Relaxed surfaces of Cd2MgTeSe2 (Cmc21)

Miller indices refer to the conventional cell with roughly a = 13.2 Å, b = 7.6 Å, c = 7.2 Å. A slab's termination, or an adsorbate's site, needn't be the most stable one. Unless it was free, the lattice is the bulk crystal's, which may come from another functional.

A (100) slab (8 Cd, 4 Mg, 8 Se and 4 Te atoms), relaxed in r2SCAN+rVV10:
24
Lattice="7.1634 0 0 0 7.5925 0 0 0 25.4707" pbc="T T F"
Se 0.875 1.418 7.133
Se 4.457 6.174 7.133
Cd 3.269 0.767 7.755
Cd 6.851 6.826 7.755
Mg 0.257 2.421 9.381
Mg 3.838 5.172 9.381
Te 4.626 2.501 9.477
Te 1.044 5.092 9.477
Se 0.977 1.284 11.59
Se 4.559 6.309 11.59
Cd 3.635 1.206 11.781
Cd 0.053 6.387 11.781
Cd 0.053 2.591 13.689
Cd 3.635 5.002 13.689
Se 4.559 2.513 13.881
Se 0.977 5.08 13.881
Te 1.044 1.296 15.993
Te 4.626 6.297 15.993
Mg 3.838 1.376 16.09
Mg 0.257 6.217 16.09
Cd 6.851 3.029 17.716
Cd 3.269 4.563 17.716
Se 4.457 2.378 18.337
Se 0.875 5.214 18.337

A (110) slab (8 Cd, 4 Mg, 8 Se and 4 Te atoms), relaxed in r2SCAN+rVV10:
24
Lattice="7.1634 0 0 0 7.5759 0 0 0 25.3514" pbc="T T F"
Te 0.946 6.122 6.915
Se 4.467 1.322 7.055
Cd 6.902 0.869 7.751
Mg 3.46 6.726 7.791
Cd 3.634 2.561 9.201
Cd 0.058 5.012 9.321
Se 0.957 2.492 9.419
Se 4.529 5.067 9.402
Mg 0.255 1.203 11.523
Te 4.626 1.27 11.536
Se 0.965 6.306 11.5
Cd 3.629 6.203 11.649
Cd 0.047 5.177 13.703
Te 1.045 2.534 13.815
Mg 3.837 2.601 13.829
Se 4.546 5.074 13.851
Se 4.539 1.313 15.933
Se 0.947 6.313 15.949
Cd 3.64 6.369 16.03
Cd 0.052 1.243 16.15
Cd 3.32 2.936 17.601
Mg 7.041 4.654 17.561
Se 0.885 2.483 18.297
Te 4.528 5.258 18.436

A (010) slab (12 Cd, 6 Mg, 12 Se and 6 Te atoms), relaxed in r2SCAN+rVV10:
36
Lattice="7.1634 0 0 0 13.1123 0 0 0 23.3299" pbc="T T F"
Te 0.891 6.556 6.892
Se 0.838 2.175 7.012
Se 0.838 10.938 7.012
Cd 3.2 2.276 7.893
Mg 3.369 6.556 7.942
Cd 3.2 10.836 7.893
Mg 0.288 0 8.204
Cd 0.126 4.311 8.369
Cd 0.126 8.801 8.369
Te 4.654 0 8.556
Se 4.556 4.401 8.579
Se 4.556 8.711 8.579
Te 1.087 0 10.915
Se 0.997 4.384 10.933
Se 0.997 8.728 10.933
Cd 3.661 4.288 11.107
Cd 3.661 8.824 11.107
Mg 3.863 0 11.252
Mg 0.281 6.556 12.078
Cd 0.079 2.268 12.222
Cd 0.079 10.844 12.222
Se 4.579 2.172 12.397
Te 4.668 6.556 12.415
Se 4.579 10.94 12.397
Se 0.974 2.155 14.751
Te 1.072 6.556 14.774
Se 0.974 10.958 14.751
Cd 3.708 2.245 14.961
Cd 3.708 10.867 14.961
Mg 3.87 6.556 15.125
Mg 6.951 0 15.388
Cd 6.782 4.28 15.437
Cd 6.782 8.832 15.437
Se 4.42 4.382 16.318
Se 4.42 8.731 16.318
Te 4.473 0 16.438

A (310) slab (12 Cd, 6 Mg, 12 Se and 6 Te atoms), relaxed in r2SCAN+rVV10:
36
Lattice="7.1634 0 0 0 13.1411 0 0 0 23.3635" pbc="T T F"
Te 4.432 8.774 6.908
Se 4.44 4.373 7.052
Se 4.415 13.124 7.052
Mg 6.94 8.619 7.805
Cd 6.785 0.1 7.909
Cd 6.778 4.366 8.027
Cd 3.704 2.181 8.287
Cd 3.716 6.52 8.391
Mg 3.883 11.039 8.423
Se 0.992 2.209 8.605
Se 0.977 6.54 8.59
Te 1.054 10.94 8.558
Se 4.582 10.945 10.937
Te 4.675 2.195 10.974
Se 4.582 6.59 10.957
Mg 0.303 2.067 11.09
Cd 0.082 6.669 11.117
Cd 0.075 10.949 11.228
Cd 3.656 8.772 12.136
Cd 3.664 13.052 12.246
Mg 3.885 4.513 12.273
Te 1.093 4.386 12.39
Se 1 8.776 12.426
Se 1 13.131 12.407
Se 4.558 0.04 14.774
Se 4.574 4.371 14.758
Te 4.635 8.781 14.806
Mg 0.302 8.682 14.941
Cd 0.135 0.06 14.973
Cd 0.123 4.399 15.076
Cd 3.196 2.214 15.337
Cd 3.203 6.48 15.454
Mg 3.359 11.102 15.559
Se 0.858 2.207 16.312
Se 0.834 6.597 16.311
Te 0.85 10.947 16.455
